Relaxed point defects in Cu2ZnSiTeSe3 (Cm)

Each is one defect in a periodic cell, named by the atoms that it adds and removes. Nearby atoms may have rearranged, and its site needn't be the most stable one. Unless it was free, the lattice is the bulk crystal's, which may come from another functional.

Ti in place of one Cu atom (Cu11Se18Si6Te6TiZn6, charge -2, atomic moments summing to 0.7 μB), loosely relaxed in r2SCAN:
48
Lattice="7.9517 -3.9651 -5.6459 4.0701 -7.9302 5.6434 -4.0701 -7.9302 -5.6434" pbc="T T T"
Ti 3.601 -11.105 -10.014
Te 3.868 -11.834 -7.152
Se 3.997 -7.896 -7.131
Cu 4.149 -13.951 -5.779
Cu -0.055 -9.974 -5.792
Cu 4.005 -9.779 -5.639
Cu 3.864 -6.058 -5.612
Cu 7.842 -5.911 -5.392
Se 2.109 -13.852 -4.568
Se 5.959 -17.337 -4.398
Se 6.066 -13.709 -4.353
Se 1.937 -9.734 -4.418
Se -2.013 -10.063 -4.348
Se 6.014 -10.078 -4.349
Se 1.845 -6.02 -4.324
Se 5.788 -6.339 -4.222
Se -2.07 -5.731 -4.24
Si 5.855 -4.291 -3.156
Zn 2.017 -11.874 -3.125
Si 5.916 -11.906 -2.952
Zn -1.904 -7.948 -2.997
Si 1.901 -7.91 -2.972
Zn 2.056 -3.88 -3.014
Si 9.913 -15.759 -2.87
Zn 5.962 -15.61 -2.801
Zn 6.007 -8.227 -2.779
Se 4.032 -11.892 -1.627
Se 8.143 -7.902 -1.602
Se 4.108 -3.962 -1.646
Te 3.716 -15.794 -1.51
Te 0.008 -12.017 -1.479
Se 0.078 -7.956 -1.543
Te 7.888 -11.883 -1.389
Te -0.046 -3.913 -1.395
Te 3.84 -7.992 -1.343
Cu 3.922 -13.747 -0.071
Cu 0.128 -9.897 -0.081
Cu 8.093 -9.732 -0.051
Cu 4.102 -5.791 -0.095
Cu 4.064 -10.146 0.023
Cu 0.103 -6.053 -0.037
Se 6.091 -9.822 1.21
Se 2.105 -5.884 1.319
Se 2.07 -9.94 1.383
Si 5.65 -7.806 2.551
Si 2.064 -3.995 2.688
Zn 2.113 -7.895 2.794
Se 3.704 -7.889 4.666

Ti in place of one Cu atom (Cu11Se18Si6Te6TiZn6, atomic moments summing to 2.1 μB), loosely relaxed in r2SCAN:
48
Lattice="7.9517 -3.9651 -5.6459 4.0701 -7.9302 5.6434 -4.0701 -7.9302 -5.6434" pbc="T T T"
Se 4.006 -7.921 -7.148
Te 3.827 -11.875 -7.039
Cu 3.979 -13.988 -5.669
Cu -0.083 -10.017 -5.644
Cu 3.941 -9.784 -5.625
Cu 3.932 -6.068 -5.611
Cu 7.915 -5.737 -5.62
Se 1.961 -13.973 -4.375
Se 5.967 -13.749 -4.342
Se 5.948 -10.022 -4.322
Se -2.09 -9.944 -4.327
Se 1.922 -9.792 -4.329
Se 1.918 -6.05 -4.315
Se 5.92 -5.817 -4.29
Se 5.849 -17.948 -4.248
Se -1.928 -5.859 -4.177
Zn 2.062 -11.899 -2.998
Zn 6.055 -15.782 -2.916
Si 9.941 -15.795 -2.883
Si 5.903 -11.89 -2.943
Zn -1.973 -7.977 -2.878
Si 1.873 -7.931 -2.933
Zn 6.042 -7.934 -2.939
Zn 2.018 -3.97 -2.949
Si 5.845 -3.992 -2.853
Se 4.064 -11.914 -1.551
Te 3.89 -15.875 -1.454
Te -0.069 -11.857 -1.45
Se 0.062 -7.931 -1.491
Se 8.076 -7.917 -1.541
Se 4.008 -3.987 -1.472
Te 7.926 -11.93 -1.439
Te 3.898 -7.951 -1.427
Te -0.08 -3.915 -1.358
Cu 4.011 -13.79 -0.05
Cu 8.039 -9.808 -0.097
Ti 0.043 -14.128 0.049
Cu 4.041 -10.057 -0.024
Cu 0.039 -9.795 0.009
Cu -0.005 -6.048 -0.013
Cu 3.998 -5.873 0.004
Se 2.037 -10.032 1.306
Se 6.054 -9.866 1.257
Se 1.988 -5.854 1.308
Si 5.993 -7.958 2.592
Zn 2.026 -7.934 2.6
Si 1.942 -3.949 2.654
Se 4.095 -8.017 3.969

Ti in place of one Cu atom (Cu23Se36Si12Te12TiZn12, charge +2, atomic moments summing to 0.8 μB), relaxed in r2SCAN:
96
Lattice="-12.0846 0 -5.6418 -0.1256 7.9302 -11.2885 -0.1256 -7.9302 -11.2885" pbc="T T T"
Zn -10.232 -0.113 -25.437
Se -8.208 0.009 -24.067
Te -4.392 0 -23.99
Cu -12.254 -2.118 -22.561
Cu -8.251 -1.868 -22.564
Cu -8.236 1.867 -22.542
Cu -12.251 2.111 -22.539
Se -6.253 -2.091 -21.246
Se -10.259 -1.864 -21.248
Se -10.251 1.872 -21.233
Se -6.226 2.095 -21.246
Zn -10.066 -3.959 -19.935
Zn -6.172 -0.007 -19.87
Zn -10.158 3.968 -19.86
Si -2.32 -0.064 -19.788
Si -10.31 0.002 -19.846
Se -8.131 3.96 -18.453
Se -8.128 -3.963 -18.44
Te -4.287 -3.955 -18.356
Se -12.153 -0.008 -18.439
Se -4.154 -0.002 -18.412
Te -8.295 0.006 -18.336
Te -0.294 0.002 -18.302
Te -4.304 3.963 -18.326
Cu -8.21 -5.859 -16.961
Cu -12.193 1.89 -16.955
Ti -12.194 -6.173 -16.901
Cu -8.172 -2.095 -16.932
Cu -12.169 -1.865 -16.918
Cu -4.182 -1.878 -16.914
Cu -4.167 1.871 -16.901
Cu -8.185 2.105 -16.925
Cu -8.183 5.82 -16.942
Se -6.217 -6.054 -15.618
Se -10.175 -2.066 -15.601
Se -2.174 -2.094 -15.597
Se -6.185 -1.864 -15.602
Se -6.186 1.877 -15.609
Se -10.197 2.112 -15.621
Se -2.168 2.113 -15.583
Se -10.197 5.845 -15.627
Se -6.194 6.072 -15.613
Se -10.142 -5.829 -15.506
Si -2.301 -3.972 -14.254
Zn -6.121 -3.954 -14.249
Si -10.249 -3.868 -14.155
Zn -10.098 0.048 -14.222
Si -6.245 0.012 -14.22
Zn -2.108 0.014 -14.211
Si -10.259 3.968 -14.228
Zn -6.104 3.969 -14.238
Si -2.248 3.985 -14.205
Se -12.092 -3.958 -12.777
Se -4.091 -3.955 -12.81
Te -0.203 -3.958 -12.773
Se -8.074 0.008 -12.809
Se -12.092 3.981 -12.821
Se -4.081 3.98 -12.805
Te -8.224 -3.965 -12.677
Te -4.24 0.011 -12.698
Te -8.241 3.988 -12.718
Te -0.221 4.026 -12.687
Cu -4.117 -5.819 -11.311
Cu -12.13 -2.072 -11.291
Cu -4.115 -2.088 -11.295
Cu -8.092 -1.853 -11.296
Cu -8.095 1.888 -11.317
Cu -12.142 2.116 -11.318
Cu -4.119 2.113 -11.292
Cu -4.126 5.832 -11.28
Cu -0.126 6.181 -11.302
Se -6.109 -2.089 -9.966
Se -10.114 -1.878 -9.998
Se -2.113 -1.841 -9.982
Se -10.123 1.897 -10.02
Se -2.114 1.887 -9.985
Se -6.12 2.103 -9.969
Se -2.123 6.075 -9.963
Se -2.178 -6.043 -9.872
Si -10.101 0.012 -8.68
Si -6.176 -3.955 -8.577
Zn -6.009 0.011 -8.607
Si -2.169 0.034 -8.586
Si -6.172 3.965 -8.579
Zn -2.029 3.952 -8.594
Zn -2.04 -3.82 -8.518
Se -12.053 -0.027 -7.329
Se -4 0.005 -7.174
Te -8.167 -0.015 -7.084
Te -0.159 0.014 -7.072
Cu -4.072 -1.852 -5.656
Cu -4.092 1.873 -5.666
Se -2.061 -2.103 -4.351
Se -2.072 2.108 -4.361
Zn -2.13 -0.005 -3.058
Si -6.151 0.004 -2.939

Cr in place of one Cu atom (CrCu11Se18Si6Te6Zn6, charge +3, atomic moments summing to 3.3 μB), loosely relaxed in r2SCAN:
48
Lattice="7.9517 -3.9651 -5.6459 4.0701 -7.9302 5.6434 -4.0701 -7.9302 -5.6434" pbc="T T T"
Se 3.981 -7.912 -7.125
Te 3.85 -11.894 -7.017
Cu 3.976 -14.027 -5.66
Cu -0.067 -10.066 -5.658
Cu 7.927 -10.011 -5.668
Cu 3.936 -9.781 -5.631
Cu 3.921 -6.059 -5.607
Se 1.955 -13.994 -4.356
Se 5.953 -17.953 -4.266
Se 5.953 -13.76 -4.315
Se -2.05 -10.021 -4.306
Se 5.942 -10.032 -4.324
Se 1.925 -9.798 -4.318
Se 1.905 -6.068 -4.305
Se 5.954 -5.821 -4.324
Se -1.988 -5.798 -4.178
Zn 2.067 -11.901 -2.982
Si 9.879 -7.954 -2.964
Zn 6.018 -7.938 -2.966
Zn 2.01 -3.961 -2.956
Zn 6.034 -15.806 -2.909
Si 9.908 -15.772 -2.859
Si 5.89 -11.889 -2.932
Zn -1.96 -7.986 -2.874
Si 1.872 -7.94 -2.922
Si 5.904 -3.997 -2.901
Se 4.052 -11.889 -1.522
Se 0.057 -7.937 -1.483
Se 8.056 -7.933 -1.545
Se 4.046 -3.969 -1.54
Te 3.879 -15.872 -1.398
Te -0.087 -11.886 -1.443
Te 7.924 -11.912 -1.417
Te 3.906 -7.925 -1.417
Te -0.085 -3.91 -1.363
Cr 0.114 -14.174 -0.015
Cu 3.975 -13.76 -0.015
Cu 4.041 -10.029 -0.011
Cu -0.007 -9.808 -0.008
Cu 8.086 -9.781 -0.043
Cu 4.011 -5.817 -0.026
Cu 0.015 -1.738 0.004
Se 2.008 -10.051 1.274
Se 6.067 -9.815 1.275
Se 1.993 -5.82 1.27
Zn 1.965 -7.937 2.552
Si 6.001 -7.944 2.628
Se 4.059 -8.019 3.928

Cr in place of one Cu atom (CrCu11Se18Si6Te6Zn6, charge +1, atomic moments summing to 3.2 μB), loosely relaxed in r2SCAN:
48
Lattice="7.9517 -3.9651 -5.6459 4.0701 -7.9302 5.6434 -4.0701 -7.9302 -5.6434" pbc="T T T"
Se 4.001 -7.918 -7.134
Te 3.833 -11.877 -7.039
Cu 3.964 -13.988 -5.66
Cu -0.065 -10.028 -5.657
Cu 7.932 -10.009 -5.67
Cu 3.929 -9.787 -5.625
Cu 3.952 -6.058 -5.608
Se 1.948 -13.997 -4.362
Se 5.948 -13.759 -4.323
Se -2.047 -10.018 -4.299
Se 5.943 -10.019 -4.328
Se 1.921 -9.795 -4.316
Se 1.94 -6.064 -4.305
Se 5.961 -5.802 -4.309
Se 5.867 -17.924 -4.245
Se -1.957 -5.815 -4.221
Zn 2.074 -11.906 -2.983
Si 9.862 -7.952 -2.962
Zn 6.042 -7.929 -2.953
Zn 6.041 -15.803 -2.897
Si 9.909 -15.815 -2.879
Si 5.899 -11.885 -2.946
Zn -1.967 -7.958 -2.874
Si 1.893 -7.935 -2.924
Zn 2.039 -3.967 -2.942
Si 5.881 -3.962 -2.893
Te -0.095 -11.908 -1.455
Se 4.069 -11.901 -1.54
Se 0.069 -7.944 -1.486
Se 8.067 -7.925 -1.529
Se 4.049 -3.975 -1.503
Te 3.878 -15.856 -1.407
Te 7.913 -11.916 -1.43
Te 3.912 -7.941 -1.422
Te -0.084 -3.909 -1.371
Cu 8.019 -9.806 -0.055
Cr 0.035 -14.177 -0.004
Cu 4.041 -13.752 -0.024
Cu 4.023 -10.041 -0.021
Cu -0.006 -9.83 -0.013
Cu 4.006 -5.851 -0.015
Cu 0.016 -1.734 0
Se 2.004 -10.065 1.284
Se 6.03 -9.829 1.28
Se 1.991 -5.832 1.285
Zn 1.987 -7.953 2.582
Si 6.016 -7.949 2.623
Se 4.089 -8.002 3.931

Cr in place of one Cu atom (CrCu11Se18Si6Te6Zn6, charge -1, atomic moments summing to 3.3 μB), loosely relaxed in r2SCAN:
48
Lattice="7.9517 -3.9651 -5.6459 4.0701 -7.9302 5.6434 -4.0701 -7.9302 -5.6434" pbc="T T T"
Se 3.997 -7.916 -7.142
Te 3.825 -11.869 -7.044
Cu 3.982 -13.988 -5.672
Cu -0.064 -10.008 -5.641
Cu 3.949 -9.781 -5.62
Cu 3.962 -6.06 -5.614
Cu 7.963 -5.704 -5.592
Cr 8.013 -18.254 -5.544
Se 1.964 -13.972 -4.361
Se 5.964 -13.765 -4.329
Se 5.959 -10.015 -4.319
Se -2.057 -9.942 -4.302
Se 1.932 -9.8 -4.313
Se 1.95 -6.026 -4.294
Se 5.947 -5.809 -4.289
Se 5.863 -17.926 -4.233
Se -1.929 -5.827 -4.221
Zn 2.011 -11.901 -2.961
Si 5.903 -11.89 -2.951
Zn 6.026 -15.813 -2.906
Si 9.919 -15.817 -2.909
Zn -1.991 -7.913 -2.935
Si 1.861 -7.925 -2.934
Zn 6.042 -7.924 -2.947
Si 5.854 -3.951 -2.888
Zn 1.998 -3.943 -2.922
Se 4.064 -11.89 -1.553
Se 0.047 -7.955 -1.501
Se 8.082 -7.92 -1.538
Se 4.025 -3.965 -1.481
Te 3.861 -15.845 -1.424
Te -0.111 -11.97 -1.421
Te 7.933 -11.919 -1.446
Te 3.893 -7.941 -1.431
Te -0.112 -3.913 -1.349
Cu 8.043 -9.807 -0.075
Cu 4.061 -13.739 -0.03
Cu 4.039 -10.041 -0.014
Cu 0.005 -9.866 -0.038
Cu 0 -6.068 -0.033
Cu 4.015 -5.857 -0.007
Se 2.008 -10.031 1.283
Se 6.051 -9.843 1.271
Se 1.995 -5.858 1.286
Zn 2.023 -7.94 2.552
Si 5.968 -7.949 2.617
Si 1.957 -3.962 2.658
Se 4.085 -8.052 3.918

Cr in place of one Cu atom (CrCu11Se18Si6Te6Zn6, atomic moments summing to 3.9 μB), loosely relaxed in r2SCAN:
48
Lattice="7.9517 -3.9651 -5.6459 4.0701 -7.9302 5.6434 -4.0701 -7.9302 -5.6434" pbc="T T T"
Te 3.829 -11.874 -7.053
Se 4.005 -7.918 -7.148
Cu 3.966 -13.983 -5.668
Cr 7.997 -18.208 -5.558
Cu -0.066 -10.018 -5.645
Cu 3.937 -9.787 -5.629
Cu 3.956 -6.057 -5.62
Cu 7.959 -5.731 -5.609
Se 1.956 -13.992 -4.356
Se 5.952 -13.759 -4.332
Se -2.06 -9.995 -4.306
Se 5.95 -10.018 -4.33
Se 1.929 -9.785 -4.317
Se 1.951 -6.048 -4.3
Se 5.949 -5.804 -4.302
Se 5.852 -17.927 -4.239
Se -1.937 -5.804 -4.228
Zn 2.039 -11.899 -2.96
Si 5.906 -11.886 -2.951
Zn 6.033 -15.81 -2.902
Si 9.924 -15.819 -2.892
Zn -1.971 -7.926 -2.909
Si 1.888 -7.926 -2.926
Zn 6.044 -7.924 -2.95
Si 5.863 -3.952 -2.895
Zn 2.017 -3.949 -2.923
Se 4.072 -11.892 -1.55
Se 0.068 -7.952 -1.502
Se 8.078 -7.919 -1.54
Se 4.038 -3.972 -1.488
Te 3.87 -15.849 -1.413
Te -0.108 -11.943 -1.449
Te 7.929 -11.915 -1.448
Te 3.908 -7.945 -1.417
Te -0.098 -3.919 -1.365
Cu 8.026 -9.808 -0.071
Cu 4.056 -13.741 -0.029
Cu 4.023 -10.046 -0.004
Cu -0.015 -9.86 -0.04
Cu -0.014 -6.063 -0.038
Cu 4.008 -5.856 -0.005
Se 1.989 -10.057 1.277
Se 6.04 -9.828 1.273
Se 1.985 -5.812 1.284
Si 5.979 -7.951 2.636
Zn 2.033 -7.937 2.575
Si 1.949 -3.96 2.689
Se 4.09 -8.041 3.933

Cr in place of one Cu atom (CrCu11Se18Si6Te6Zn6, charge +2, atomic moments summing to 2.4 μB), loosely relaxed in r2SCAN:
48
Lattice="7.9517 -3.9651 -5.6459 4.0701 -7.9302 5.6434 -4.0701 -7.9302 -5.6434" pbc="T T T"
Se 3.987 -7.913 -7.132
Te 3.843 -11.896 -7.032
Cu 3.978 -14.017 -5.658
Cu -0.066 -10.057 -5.662
Cu 7.929 -10.008 -5.672
Cu 3.938 -9.79 -5.636
Cu 3.939 -6.057 -5.608
Se 1.957 -13.997 -4.354
Se 5.903 -17.95 -4.251
Se 5.953 -13.763 -4.313
Se -2.05 -10.014 -4.3
Se 5.943 -10.027 -4.326
Se 1.927 -9.794 -4.322
Se 1.924 -6.067 -4.306
Se 5.96 -5.814 -4.317
Se -1.971 -5.791 -4.209
Zn 2.067 -11.9 -2.983
Si 9.881 -7.951 -2.963
Zn 6.029 -7.935 -2.963
Zn 6.03 -15.815 -2.905
Si 9.91 -15.792 -2.866
Si 5.899 -11.887 -2.937
Zn -1.963 -7.957 -2.882
Si 1.872 -7.937 -2.926
Zn 2.019 -3.964 -2.95
Si 5.888 -3.984 -2.899
Se 4.061 -11.89 -1.531
Se 0.059 -7.94 -1.484
Se 8.063 -7.929 -1.544
Se 4.043 -3.982 -1.52
Te 3.875 -15.865 -1.399
Te -0.084 -11.898 -1.447
Te 7.922 -11.911 -1.416
Te 3.906 -7.938 -1.422
Te -0.084 -3.906 -1.368
Cr 0.077 -14.173 -0.014
Cu 4.009 -13.752 -0.023
Cu 4.034 -10.035 -0.005
Cu -0.006 -9.818 -0.009
Cu 8.062 -9.782 -0.049
Cu 4.011 -5.843 -0.014
Cu 0.018 -1.736 0.003
Se 2.002 -10.055 1.284
Se 6.055 -9.817 1.282
Se 1.989 -5.824 1.277
Zn 1.973 -7.94 2.568
Si 5.997 -7.947 2.633
Se 4.064 -8.006 3.931
